Relaxed point defects in Bi2SiO5 (Cmc21)

Each is one defect in a periodic cell, named by the atoms that it adds and removes. Nearby atoms may have rearranged, and its site needn't be the most stable one. Unless it was free, the lattice is the bulk crystal's, which may come from another functional.

Mg in place of one Si atom (Bi16MgO40Si7, charge -1, atomic moments summing to 0.9 μB), loosely relaxed in r2SCAN:
64
Lattice="7.6182 2.7448 5.3403 7.6182 2.7448 -5.3403 0 10.9794 0" pbc="T T T"
O 7.667 5.777 -4.187
O 7.53 11.12 -4.234
O 6.017 3.441 -3.199
O 9.004 9.201 -3.159
O 9.295 3.537 -3.116
O 6.256 9.135 -3.108
Si 7.611 9.991 -3.008
Mg 7.64 4.404 -2.834
Bi 5.141 7.022 -2.677
Bi 10.173 12.525 -2.712
Bi 4.942 12.604 -2.652
Bi 10.077 7.008 -2.638
O 7.624 10.793 -1.567
O 11.405 5.545 -1.451
O 3.854 8.336 -1.479
O 11.381 8.303 -1.473
O 3.808 11.085 -1.457
O 11.494 13.747 -1.45
O 3.715 2.878 -1.443
O 3.809 5.606 -1.449
O 11.491 11.019 -1.438
O 7.697 5.151 -1.083
O 1.336 4.643 -0.554
O 6.233 12.779 -0.578
O 13.848 10.019 -0.515
O 9.002 12.733 -0.467
O 13.87 15.572 -0.465
O 6.226 7.243 -0.402
O 8.968 7.374 -0.385
O 1.406 9.965 -0.408
Si 7.601 11.945 -0.373
Si 7.635 6.473 -0.159
Bi 10.078 3.931 -0.064
Bi 5.048 4.007 0.008
Bi 2.528 6.735 -0.002
Bi 5.184 9.392 0.01
Bi 10.177 9.479 -0.02
Bi 12.747 12.179 -0.03
Bi 12.722 6.675 0.056
Bi 2.442 1.184 0.177
O 7.541 11.156 1.086
O 3.803 2.667 1.225
O 3.728 5.376 1.202
O 11.306 5.412 1.187
O 3.886 8.119 1.188
O 11.447 8.208 1.219
O 3.917 10.857 1.186
O 11.469 10.935 1.225
O 11.462 13.67 1.219
O 7.654 5.922 1.418
O 8.952 3.704 2.136
O 6.214 3.812 2.198
O 6.306 9.126 2.19
O 9.06 9.327 2.248
Si 7.622 10.041 2.331
Si 7.624 4.576 2.404
Bi 5.119 6.972 2.691
Bi 10.077 7.108 2.678
Bi 5.082 12.527 2.683
Bi 10.202 12.509 2.654
O 7.544 10.869 3.762
O 7.671 5.244 3.912
Si 7.63 6.482 5.049
Si 7.602 11.963 5.02

Ga in place of one Si atom (Bi16GaO40Si7, charge -1), loosely relaxed in r2SCAN:
64
Lattice="7.6182 2.7448 5.3403 7.6182 2.7448 -5.3403 0 10.9794 0" pbc="T T T"
O 7.642 5.837 -4.16
O 7.59 11.099 -4.237
O 6.022 3.648 -3.13
O 9.213 3.624 -3.116
O 6.239 9.159 -3.101
O 8.999 9.184 -3.118
Si 7.612 9.989 -2.994
Ga 7.623 4.452 -2.897
Bi 5.12 7.012 -2.675
Bi 10.121 7.014 -2.651
Bi 5.081 12.547 -2.677
Bi 10.153 12.535 -2.698
O 7.608 10.826 -1.567
O 3.809 5.573 -1.455
O 11.42 5.556 -1.453
O 3.829 8.299 -1.472
O 11.397 8.32 -1.468
O 11.453 11.049 -1.451
O 11.459 13.778 -1.455
O 3.783 2.819 -1.449
O 3.789 11.039 -1.444
O 7.65 5.183 -1.193
O 1.371 4.597 -0.533
O 13.863 10.048 -0.53
O 9.01 12.749 -0.465
O 6.25 12.793 -0.473
O 6.238 7.278 -0.409
O 8.989 7.323 -0.391
O 1.386 9.999 -0.412
O 13.857 15.529 -0.425
Si 7.617 11.954 -0.34
Si 7.625 6.476 -0.192
Bi 10.117 3.948 -0.029
Bi 5.089 3.972 -0.018
Bi 2.527 6.713 -0.012
Bi 5.112 9.429 -0.017
Bi 10.147 9.452 -0.009
Bi 12.706 12.198 -0.013
Bi 2.507 1.19 0.056
Bi 12.73 6.691 0.06
O 7.596 11.13 1.096
O 3.817 2.673 1.216
O 3.759 5.39 1.2
O 11.383 5.4 1.197
O 3.838 8.15 1.196
O 11.428 8.183 1.211
O 3.871 10.895 1.209
O 11.457 10.898 1.217
O 11.399 13.626 1.197
O 7.633 5.839 1.349
O 8.969 3.704 2.192
O 6.223 3.765 2.224
O 6.254 9.171 2.208
O 9.019 9.231 2.235
Si 7.618 10.014 2.339
Si 7.618 4.553 2.41
Bi 5.11 7.018 2.678
Bi 10.125 7.039 2.674
Bi 5.085 12.53 2.678
Bi 10.165 12.513 2.678
O 7.589 10.855 3.766
O 7.652 5.254 3.911
Si 7.628 6.496 5.036
Si 7.61 11.949 5.024

Ga in place of one Si atom (Bi16GaO40Si7, charge +1, atomic moments summing to 1.7 μB), loosely relaxed in r2SCAN:
64
Lattice="7.6182 2.7448 5.3403 7.6182 2.7448 -5.3403 0 10.9794 0" pbc="T T T"
O 7.604 11.13 -4.26
O 7.673 5.849 -4.139
O 9.149 3.555 -3.287
O 5.972 3.684 -3.093
O 6.26 9.172 -3.126
O 9.02 9.23 -3.112
Si 7.621 10.026 -3.008
Ga 7.605 4.454 -2.906
Bi 5.115 6.975 -2.68
Bi 10.217 12.441 -2.717
Bi 10.055 7.067 -2.635
Bi 5.074 12.575 -2.641
O 7.619 10.891 -1.595
O 3.854 8.304 -1.467
O 11.39 8.311 -1.455
O 11.476 11.049 -1.453
O 3.704 2.789 -1.41
O 11.344 5.535 -1.417
O 3.795 5.57 -1.448
O 3.777 11.055 -1.446
O 11.42 13.8 -1.447
O 7.804 5.109 -1.154
O 1.336 4.64 -0.539
O 6.235 7.183 -0.452
O 13.836 9.988 -0.517
O 6.233 12.824 -0.489
O 9.001 12.816 -0.461
O 8.975 7.357 -0.413
O 1.394 10.047 -0.444
O 13.853 15.569 -0.433
Si 7.605 11.993 -0.349
Si 7.654 6.451 -0.194
Bi 10.142 3.89 0.028
Bi 5.043 3.989 0.005
Bi 2.515 6.714 -0.001
Bi 5.193 9.371 0.015
Bi 10.133 9.466 -0.008
Bi 12.764 12.148 0.015
Bi 2.585 1.136 0.081
Bi 12.663 6.718 0.055
O 7.594 11.149 1.074
O 3.785 2.647 1.233
O 3.74 5.387 1.211
O 11.335 5.378 1.208
O 3.858 8.141 1.205
O 11.399 8.181 1.216
O 3.918 10.857 1.221
O 11.466 10.898 1.221
O 11.431 13.61 1.217
O 7.648 5.868 1.362
O 8.955 3.701 2.08
O 6.207 3.794 2.23
O 6.282 9.159 2.193
O 9.04 9.276 2.24
Si 7.623 10.042 2.327
Si 7.617 4.566 2.397
Bi 5.112 6.97 2.688
Bi 10.055 7.095 2.696
Bi 10.19 12.428 2.665
Bi 5.086 12.547 2.727
O 7.585 10.902 3.743
O 7.725 5.223 3.921
Si 7.632 6.481 5.044
Si 7.609 11.989 5.008

Ga in place of one Si atom (Bi16GaO40Si7, atomic moments summing to 0.9 μB), loosely relaxed in r2SCAN:
64
Lattice="7.6182 2.7448 5.3403 7.6182 2.7448 -5.3403 0 10.9794 0" pbc="T T T"
O 7.645 5.849 -4.153
O 7.592 11.12 -4.245
O 9.168 3.589 -3.243
O 6.007 3.636 -3.114
O 6.242 9.168 -3.118
O 9.005 9.202 -3.127
Si 7.614 10.004 -3.004
Ga 7.603 4.464 -2.908
Bi 5.116 7.01 -2.675
Bi 10.2 12.479 -2.68
Bi 5.063 12.569 -2.675
Bi 10.094 7.033 -2.637
O 7.608 10.843 -1.58
O 3.81 5.568 -1.453
O 11.412 5.564 -1.454
O 3.836 8.319 -1.469
O 11.392 8.32 -1.46
O 11.454 13.786 -1.455
O 3.732 2.79 -1.415
O 11.463 11.043 -1.449
O 3.768 11.065 -1.447
O 7.664 5.153 -1.187
O 1.359 4.615 -0.533
O 13.853 10.036 -0.526
O 6.239 12.794 -0.476
O 9.008 12.759 -0.469
O 6.235 7.255 -0.42
O 8.985 7.321 -0.416
O 1.394 10.034 -0.417
O 13.863 15.551 -0.44
Si 7.612 11.963 -0.346
Si 7.629 6.463 -0.197
Bi 10.109 3.937 0.002
Bi 5.073 3.968 0.005
Bi 2.525 6.701 -0.001
Bi 12.703 6.708 0.049
Bi 5.165 9.389 0.012
Bi 10.14 9.466 -0.007
Bi 12.727 12.192 -0.002
Bi 2.566 1.156 0.076
O 7.599 11.13 1.087
O 3.795 2.646 1.22
O 3.762 5.381 1.209
O 11.375 5.407 1.208
O 3.852 8.141 1.209
O 11.413 8.189 1.212
O 3.891 10.868 1.212
O 11.453 10.907 1.217
O 11.417 13.629 1.218
O 7.644 5.85 1.352
O 8.968 3.698 2.178
O 6.218 3.783 2.209
O 6.266 9.168 2.209
O 9.028 9.241 2.238
Si 7.625 10.024 2.337
Si 7.622 4.556 2.408
Bi 10.161 12.483 2.649
Bi 5.118 6.989 2.691
Bi 10.095 7.065 2.677
Bi 5.099 12.529 2.709
O 7.606 10.879 3.757
O 7.675 5.244 3.919
Si 7.627 6.497 5.038
Si 7.616 11.972 5.018

Na in place of one Bi atom (Bi15NaO40Si8, charge -2), loosely relaxed in r2SCAN:
64
Lattice="7.6182 2.7448 5.3403 7.6182 2.7448 -5.3403 0 10.9794 0" pbc="T T T"
O 7.717 5.629 -4.221
O 7.595 11.109 -4.241
O 6.265 3.722 -3.146
O 6.24 9.176 -3.106
O 8.998 9.213 -3.101
O 9.032 3.69 -2.993
Si 7.66 4.508 -2.982
Si 7.612 10.012 -2.991
Bi 10.152 12.597 -2.77
Bi 10.179 6.978 -2.702
Bi 5.095 7.034 -2.641
Bi 5.026 12.469 -2.608
O 7.619 5.368 -1.558
O 7.586 10.86 -1.568
O 3.812 2.867 -1.466
O 11.428 8.29 -1.462
O 11.434 11.054 -1.469
O 11.392 5.534 -1.427
O 3.79 5.583 -1.448
O 3.8 8.296 -1.439
O 3.853 11.012 -1.447
O 11.408 13.793 -1.427
O 1.348 10.027 -0.45
O 1.366 4.611 -0.443
O 6.224 7.264 -0.434
O 8.989 7.297 -0.404
O 13.856 9.966 -0.423
O 6.23 12.779 -0.404
O 8.996 12.753 -0.397
O 13.82 15.511 -0.407
Si 7.614 6.47 -0.31
Si 7.611 11.953 -0.309
Bi 5.056 3.95 0.017
Bi 10.118 3.935 -0.011
Bi 12.732 6.643 0.013
Bi 2.513 6.736 -0.002
Bi 10.162 9.43 -0.003
Bi 5.043 9.536 0.001
Bi 12.67 12.197 0.008
Na 2.506 1.196 0.059
O 7.63 5.637 1.125
O 7.567 11.081 1.099
O 11.41 5.408 1.228
O 3.782 5.45 1.204
O 11.431 8.145 1.218
O 3.812 8.163 1.204
O 11.443 10.888 1.214
O 11.406 13.653 1.211
O 3.795 2.77 1.272
O 3.949 10.876 1.321
O 8.993 3.681 2.203
O 6.295 9.099 2.25
O 6.233 3.746 2.295
O 9.043 9.241 2.25
Si 7.632 4.522 2.368
Si 7.624 9.989 2.358
Bi 5.011 12.489 2.59
Bi 5.092 7.035 2.66
Bi 10.155 7.014 2.687
Bi 10.105 12.586 2.783
O 7.721 5.35 3.797
O 7.564 10.841 3.775
Si 7.653 6.462 5.033
Si 7.59 11.962 5.016

Na in place of one Bi atom (Bi15NaO40Si8), loosely relaxed in r2SCAN:
64
Lattice="7.6182 2.7448 5.3403 7.6182 2.7448 -5.3403 0 10.9794 0" pbc="T T T"
O 7.452 11.167 -4.268
O 7.806 5.554 -4.186
O 6.305 9.068 -3.176
O 8.961 3.497 -3.054
O 6.206 3.783 -3.066
O 9.039 9.412 -3.079
Si 7.568 10.055 -3.03
Si 7.683 4.442 -2.942
Bi 5.048 6.912 -2.708
Bi 10.113 7.025 -2.689
Bi 10.068 12.505 -2.593
Bi 5.132 12.71 -2.561
O 7.412 10.895 -1.608
O 11.446 13.788 -1.594
O 7.775 5.277 -1.516
O 3.78 2.933 -1.427
O 3.737 5.6 -1.399
O 11.373 5.564 -1.399
O 3.896 8.275 -1.431
O 11.391 8.266 -1.404
O 11.409 11 -1.421
O 3.864 11.088 -1.311
O 1.323 9.968 -0.508
O 9.091 12.582 -0.54
O 13.796 15.59 -0.528
O 1.329 4.654 -0.391
O 6.172 6.989 -0.361
O 8.915 7.341 -0.365
O 13.826 9.826 -0.354
Si 7.598 11.97 -0.351
O 6.362 12.986 -0.449
Si 7.654 6.358 -0.26
Bi 4.984 4.066 0.031
Bi 12.655 6.76 0.012
Bi 2.522 6.853 0.045
Bi 5.39 9.188 -0.04
Bi 10.106 9.468 0.014
Na 2.238 1.384 0.059
Bi 10.229 3.931 0.068
Bi 12.724 12.139 0.079
O 3.954 10.913 0.157
O 7.556 11.138 1.076
O 11.401 5.441 1.245
O 7.728 5.54 1.176
O 3.931 8.216 1.232
O 11.441 10.855 1.234
O 3.747 2.852 1.327
O 3.734 5.534 1.267
O 11.372 8.171 1.259
O 11.497 13.636 1.292
O 8.972 3.525 2.206
O 6.335 9.067 2.152
O 9.06 9.33 2.286
Si 7.614 10.028 2.333
O 6.211 3.785 2.434
Si 7.68 4.456 2.434
Bi 5.073 6.973 2.72
Bi 5.115 12.695 2.656
Bi 10.056 7.073 2.753
Bi 10.122 12.512 2.857
O 7.442 10.838 3.751
O 7.869 5.297 3.853
Si 7.528 11.974 4.966
Si 7.674 6.419 5.084

Na in place of one Bi atom (Bi15NaO40Si8, charge -1, atomic moments summing to 0.9 μB), loosely relaxed in r2SCAN:
64
Lattice="7.6182 2.7448 5.3403 7.6182 2.7448 -5.3403 0 10.9794 0" pbc="T T T"
O 7.558 11.116 -4.262
O 7.711 5.603 -4.235
O 6.275 3.686 -3.153
O 6.253 9.15 -3.124
O 9.011 9.24 -3.121
O 9.046 3.671 -3.018
Si 7.672 4.485 -2.993
Si 7.607 10.016 -3.011
Bi 10.183 12.598 -2.755
Bi 5.101 7.004 -2.659
Bi 10.144 7.02 -2.696
Bi 5.038 12.499 -2.588
O 7.623 5.346 -1.571
O 7.572 10.861 -1.589
O 3.8 2.868 -1.451
O 3.786 5.569 -1.45
O 11.424 8.292 -1.458
O 11.435 11.065 -1.478
O 11.38 5.558 -1.417
O 3.832 8.282 -1.446
O 3.879 11.001 -1.412
O 11.433 13.818 -1.438
O 1.354 10.003 -0.461
O 13.819 15.498 -0.513
O 1.356 4.608 -0.449
O 6.219 7.228 -0.43
O 8.984 7.283 -0.411
O 13.845 9.945 -0.429
O 9.024 12.732 -0.438
O 6.256 12.82 -0.447
Si 7.617 6.44 -0.316
Si 7.619 11.962 -0.337
Bi 10.115 3.914 0.022
Bi 5.039 3.983 0.003
Bi 2.517 6.749 -0.015
Bi 12.706 6.689 0.031
Bi 10.152 9.442 0
Bi 5.147 9.462 -0.017
Bi 12.701 12.178 0.023
Na 2.516 1.223 0.065
O 7.622 5.585 1.109
O 7.56 11.105 1.084
O 11.419 5.405 1.234
O 3.777 5.469 1.207
O 11.421 8.144 1.216
O 3.824 8.193 1.193
O 11.452 10.871 1.206
O 11.425 13.642 1.224
O 3.801 2.789 1.289
O 4.048 10.915 1.332
O 8.995 3.645 2.205
O 6.316 9.078 2.192
O 9.057 9.249 2.217
O 6.234 3.702 2.308
Si 7.633 9.988 2.323
Si 7.638 4.492 2.369
Bi 4.997 12.563 2.64
Bi 5.092 7.034 2.664
Bi 10.127 7.022 2.686
Bi 10.13 12.558 2.796
O 7.72 5.34 3.783
O 7.563 10.814 3.75
Si 7.649 6.448 5.025
Si 7.592 11.941 4.979

Na in place of one Bi atom (Bi15NaO40Si8, charge +1, atomic moments summing to 0.9 μB), loosely relaxed in r2SCAN:
64
Lattice="7.6182 2.7448 5.3403 7.6182 2.7448 -5.3403 0 10.9794 0" pbc="T T T"
O 7.825 5.549 -4.184
O 7.446 11.195 -4.243
O 6.3 9.069 -3.19
O 6.218 3.781 -3.078
O 9.038 9.425 -3.081
O 8.971 3.507 -3.01
Si 7.559 10.056 -3.027
Si 7.691 4.454 -2.926
Bi 5.058 6.918 -2.754
Bi 10.118 6.99 -2.702
Bi 5.186 12.783 -2.618
Bi 10.054 12.483 -2.545
O 7.379 10.859 -1.581
O 11.457 13.766 -1.551
O 7.736 5.292 -1.499
O 3.939 8.35 -1.471
O 3.815 2.961 -1.448
O 3.743 5.644 -1.395
O 11.378 5.565 -1.398
O 11.379 8.254 -1.404
O 11.406 10.988 -1.412
O 3.713 11.189 -1.365
O 1.356 9.932 -0.529
O 9.081 12.542 -0.522
O 6.358 12.997 -0.457
O 13.824 15.611 -0.522
O 1.319 4.667 -0.387
O 13.81 9.782 -0.365
O 6.213 7.049 -0.345
O 8.955 7.32 -0.328
Si 7.573 11.955 -0.342
Si 7.685 6.359 -0.236
O 4.003 10.991 -0.065
Bi 4.982 4.071 0.04
Bi 12.646 6.786 -0.021
Bi 5.441 9.064 0.01
Bi 10.093 9.455 -0.002
Na 2.137 1.431 0.095
Bi 10.229 3.938 0.082
Bi 2.501 6.842 0.071
Bi 12.717 12.153 0.078
O 7.513 11.142 1.098
O 11.425 5.443 1.237
O 7.706 5.534 1.19
O 3.933 8.21 1.231
O 11.421 10.853 1.227
O 3.759 2.824 1.315
O 3.721 5.521 1.275
O 11.372 8.181 1.259
O 11.473 13.602 1.29
O 6.388 9.008 2.149
O 8.967 3.497 2.19
O 9.094 9.39 2.299
Si 7.62 10.028 2.35
Si 7.687 4.441 2.445
O 6.209 3.781 2.458
Bi 10.075 12.416 2.745
Bi 5.137 12.709 2.702
Bi 5.063 6.938 2.753
Bi 10.065 7.105 2.774
O 7.405 10.819 3.771
O 7.899 5.282 3.864
Si 7.546 11.972 4.973
Si 7.674 6.414 5.084

V in place of one Bi atom (Bi15O40Si8V, charge +2), loosely relaxed in r2SCAN:
64
Lattice="7.6182 2.7448 5.3403 7.6182 2.7448 -5.3403 0 10.9794 0" pbc="T T T"
O 7.582 5.682 -4.293
O 7.584 11.176 -4.204
O 9.103 3.727 -3.483
O 6.381 3.559 -3.288
Si 7.689 4.491 -3.169
O 6.242 9.193 -3.124
O 9.004 9.241 -3.07
Si 7.601 10.039 -2.978
Bi 5.051 7.066 -2.696
Bi 9.997 7.07 -2.603
Bi 5.142 12.663 -2.649
Bi 10.145 12.367 -2.44
O 7.679 5.241 -1.674
O 3.971 3.105 -1.624
O 11.404 5.585 -1.564
O 7.578 10.853 -1.539
O 3.791 5.679 -1.424
O 11.343 8.305 -1.433
O 3.89 8.468 -1.423
O 11.455 11.007 -1.391
O 11.429 13.773 -1.394
O 3.383 11.497 -1.202
O 1.339 4.638 -0.512
O 6.284 7.217 -0.505
O 13.82 10.026 -0.464
O 6.288 12.881 -0.456
O 13.827 15.497 -0.529
Si 7.641 6.334 -0.391
O 9.015 7.17 -0.438
O 9.05 12.692 -0.437
O 1.349 10.209 -0.303
Si 7.599 11.969 -0.3
Bi 12.656 6.768 -0.051
Bi 5.049 4.021 -0.028
Bi 10.147 3.956 0.099
Bi 2.513 6.71 0.052
Bi 5.324 9.188 0.093
Bi 10.114 9.489 0.076
Bi 12.725 12.221 0.119
V 2.814 11.795 0.435
O 3.605 2.289 0.877
O 7.518 5.479 1.007
O 11.464 5.414 1.146
O 7.574 11.151 1.138
O 3.703 5.273 1.219
O 11.432 8.187 1.229
O 11.377 10.936 1.237
O 3.938 8.042 1.251
O 3.848 10.729 1.262
O 11.417 13.674 1.372
O 8.912 3.616 2.142
O 9.08 9.282 2.248
O 6.156 3.665 2.338
Si 7.563 4.468 2.334
O 6.336 9.14 2.292
Si 7.671 10.048 2.393
Bi 10.095 7.098 2.696
Bi 5.138 6.934 2.791
Bi 5.184 12.551 2.816
Bi 10.079 12.644 2.837
O 7.638 5.409 3.692
O 7.727 10.93 3.799
Si 7.619 6.496 4.958
Si 7.645 12.026 5.063

V in place of one Bi atom (Bi15O40Si8V, atomic moments summing to 1.8 μB), loosely relaxed in r2SCAN:
64
Lattice="7.6182 2.7448 5.3403 7.6182 2.7448 -5.3403 0 10.9794 0" pbc="T T T"
O 7.471 5.719 -4.282
O 7.709 11.152 -4.242
O 9.139 3.856 -3.528
O 6.382 3.611 -3.16
Si 7.71 4.528 -3.15
O 8.996 9.173 -3.125
O 6.231 9.254 -3.124
Si 7.639 10.033 -3.002
Bi 10.172 12.535 -2.684
Bi 5.072 7.009 -2.648
Bi 10.139 7.011 -2.604
Bi 5.001 12.436 -2.565
O 7.789 5.284 -1.665
O 7.664 10.87 -1.573
O 3.811 5.488 -1.454
O 11.398 11.093 -1.459
O 11.437 5.575 -1.402
O 3.802 8.284 -1.431
O 11.428 8.346 -1.449
O 11.384 13.827 -1.406
O 3.598 2.611 -1.277
O 3.743 11.046 -1.283
O 1.352 4.57 -0.467
O 6.257 7.182 -0.529
O 9.016 7.247 -0.456
O 13.84 10.112 -0.533
O 8.944 12.882 -0.49
Si 7.65 6.388 -0.404
O 1.369 10.214 -0.418
O 6.184 12.685 -0.363
O 13.839 15.504 -0.405
Si 7.626 11.97 -0.319
Bi 5.031 3.878 0.047
Bi 2.515 6.647 0.03
Bi 5.084 9.443 0.03
Bi 10.144 9.441 0.034
Bi 10.119 3.947 0.082
Bi 12.751 6.659 0.091
Bi 12.69 12.207 0.051
V 2.829 1.156 0.164
O 7.634 5.545 1.022
O 7.735 11.12 1.099
O 3.772 2.555 1.24
O 3.81 5.369 1.222
O 11.406 8.146 1.232
O 3.789 8.174 1.233
O 11.423 10.901 1.21
O 11.443 5.44 1.327
O 3.891 10.911 1.259
O 11.401 13.667 1.32
O 6.18 3.712 2.219
O 8.947 3.654 2.227
Si 7.581 4.504 2.323
O 8.989 9.145 2.264
O 6.23 9.287 2.271
Si 7.65 10.039 2.37
Bi 10.087 7.021 2.699
Bi 5.085 7.05 2.713
Bi 5.084 12.487 2.737
Bi 10.058 12.571 2.825
O 7.593 5.405 3.713
O 7.733 10.943 3.769
Si 7.581 6.51 4.963
Si 7.658 12.039 5.043

V in place of one Bi atom (Bi15O40Si8V, charge -2, atomic moments summing to 2.1 μB), loosely relaxed in r2SCAN:
64
Lattice="7.6182 2.7448 5.3403 7.6182 2.7448 -5.3403 0 10.9794 0" pbc="T T T"
O 7.61 5.7 -4.229
O 7.713 11.166 -4.23
O 6.281 3.706 -3.157
O 9.06 3.762 -3.235
O 8.986 9.176 -3.121
O 6.22 9.28 -3.116
Si 7.659 4.531 -3.045
Si 7.635 10.038 -3
Bi 5.063 7.02 -2.671
Bi 10.156 6.953 -2.691
Bi 10.167 12.484 -2.665
Bi 5.017 12.457 -2.62
O 7.667 5.319 -1.577
O 7.669 10.86 -1.562
O 3.775 2.837 -1.488
O 11.409 5.521 -1.46
O 11.432 8.268 -1.464
O 3.814 5.553 -1.449
O 3.797 8.308 -1.426
O 11.413 11.021 -1.443
O 11.426 13.765 -1.403
O 3.762 11.086 -1.345
O 1.379 4.583 -0.465
O 6.237 7.246 -0.452
O 13.86 10.011 -0.499
O 8.973 12.829 -0.455
O 9.009 7.248 -0.418
O 1.334 10.228 -0.402
O 6.202 12.712 -0.397
O 13.815 15.497 -0.384
Si 7.62 6.435 -0.331
Si 7.624 11.964 -0.315
Bi 5.021 3.894 -0.01
Bi 10.128 3.968 0.001
Bi 2.501 6.689 0.003
Bi 12.743 6.658 -0.005
Bi 10.156 9.42 0.014
Bi 5.074 9.486 0.009
Bi 12.693 12.21 0.013
V 2.574 0.942 0.243
O 7.613 5.604 1.105
O 7.675 11.132 1.111
O 3.736 2.593 1.172
O 3.796 5.406 1.219
O 11.414 5.433 1.209
O 3.807 8.166 1.23
O 11.464 8.177 1.233
O 11.41 10.933 1.219
O 3.89 10.862 1.318
O 11.415 13.681 1.266
O 8.977 3.67 2.174
O 6.206 3.718 2.293
O 9.025 9.215 2.257
O 6.257 9.256 2.314
Si 7.607 4.498 2.354
Si 7.655 10.048 2.38
Bi 5.041 12.466 2.609
Bi 5.085 6.99 2.679
Bi 10.153 6.998 2.66
Bi 10.107 12.597 2.761
O 7.702 5.327 3.79
O 7.731 10.95 3.782
Si 7.638 6.476 4.998
Si 7.632 12.043 5.046

V in place of one Bi atom (Bi15O40Si8V, charge -1, atomic moments summing to 2.7 μB), relaxed in r2SCAN:
64
Lattice="7.6182 2.7448 5.3403 7.6182 2.7448 -5.3403 0 10.9794 0" pbc="T T T"
O 7.614 5.691 -4.244
O 7.699 11.146 -4.236
O 6.309 3.673 -3.191
O 9.076 3.768 -3.207
Si 7.665 4.528 -3.053
O 8.982 9.165 -3.113
O 6.221 9.255 -3.13
Si 7.63 10.026 -3
Bi 10.157 6.966 -2.675
Bi 5.074 7.043 -2.641
Bi 5.027 12.475 -2.596
Bi 10.153 12.499 -2.648
O 7.642 5.325 -1.591
O 7.638 10.852 -1.565
O 3.811 2.892 -1.503
O 11.429 5.543 -1.467
O 3.791 5.604 -1.459
O 11.417 8.305 -1.472
O 11.43 11.052 -1.45
O 3.814 8.356 -1.435
O 3.728 11.134 -1.351
O 11.404 13.798 -1.41
O 1.368 4.594 -0.475
O 6.265 7.284 -0.473
O 13.855 10.032 -0.485
O 8.979 12.804 -0.453
O 9.025 7.228 -0.42
O 1.334 10.218 -0.402
O 6.214 12.739 -0.412
O 13.82 15.489 -0.389
Si 7.624 6.435 -0.341
Si 7.618 11.959 -0.318
Bi 5.044 3.886 0.018
Bi 10.124 3.965 0.012
Bi 12.762 6.631 0.019
Bi 2.509 6.681 0.015
Bi 10.153 9.417 0.02
Bi 5.094 9.462 0.037
Bi 12.687 12.208 0.036
V 2.583 0.933 0.264
O 7.58 5.602 1.09
O 7.639 11.123 1.106
O 3.75 2.572 1.171
O 3.778 5.371 1.204
O 11.435 5.397 1.207
O 3.83 8.13 1.221
O 11.451 8.144 1.217
O 11.427 10.896 1.211
O 3.89 10.822 1.33
O 11.396 13.658 1.257
O 8.979 3.69 2.185
O 9.023 9.214 2.244
O 6.216 3.697 2.283
Si 7.602 4.507 2.349
O 6.264 9.225 2.298
Si 7.65 10.041 2.375
Bi 5.045 12.471 2.624
Bi 5.094 7.008 2.703
Bi 10.15 7.023 2.672
Bi 10.098 12.615 2.778
O 7.669 5.352 3.773
O 7.713 10.936 3.779
Si 7.63 6.485 4.994
Si 7.636 12.029 5.045

V in place of one Bi atom (Bi15O40Si8V, charge +1, atomic moments summing to 0.9 μB), loosely relaxed in r2SCAN:
64
Lattice="7.6182 2.7448 5.3403 7.6182 2.7448 -5.3403 0 10.9794 0" pbc="T T T"
O 7.539 5.696 -4.282
O 7.613 11.15 -4.204
O 9.121 3.79 -3.474
O 6.388 3.557 -3.255
Si 7.687 4.504 -3.154
O 6.239 9.189 -3.131
O 8.997 9.209 -3.065
Si 7.606 10.023 -2.973
Bi 5.051 7.059 -2.664
Bi 10.037 7.037 -2.605
Bi 10.187 12.383 -2.552
Bi 5.112 12.627 -2.639
O 7.681 5.256 -1.661
O 3.915 3.046 -1.582
O 11.411 5.568 -1.523
O 7.58 10.84 -1.538
O 3.773 5.665 -1.436
O 11.37 8.298 -1.44
O 3.872 8.449 -1.421
O 11.456 11.022 -1.421
O 11.423 13.775 -1.399
O 3.453 11.407 -1.214
O 1.35 4.614 -0.488
O 6.278 7.23 -0.488
O 13.833 10.042 -0.502
O 9.041 12.725 -0.459
O 6.28 12.854 -0.456
O 13.822 15.501 -0.46
Si 7.636 6.355 -0.383
O 9.015 7.185 -0.446
O 1.353 10.175 -0.321
Si 7.616 11.973 -0.314
Bi 5.033 3.942 0.029
Bi 2.5 6.682 0.043
Bi 12.684 6.708 -0.04
Bi 10.136 3.918 0.081
Bi 5.269 9.263 0.105
Bi 10.138 9.475 0.064
Bi 12.715 12.216 0.098
V 2.819 11.883 0.39
O 3.743 2.365 1.034
O 7.551 5.505 1.025
O 7.59 11.159 1.128
O 3.719 5.304 1.224
O 11.452 5.402 1.172
O 3.902 8.065 1.25
O 11.441 8.166 1.225
O 11.402 10.91 1.223
O 3.901 10.759 1.309
O 11.408 13.654 1.363
O 8.913 3.615 2.157
O 9.066 9.279 2.241
O 6.156 3.694 2.327
Si 7.569 4.477 2.338
O 6.322 9.159 2.265
Si 7.664 10.055 2.38
Bi 10.122 7.084 2.679
Bi 5.121 6.937 2.77
Bi 5.137 12.508 2.764
Bi 10.062 12.627 2.859
O 7.652 5.393 3.713
O 7.695 10.925 3.795
Si 7.614 6.496 4.963
Si 7.631 12.018 5.07
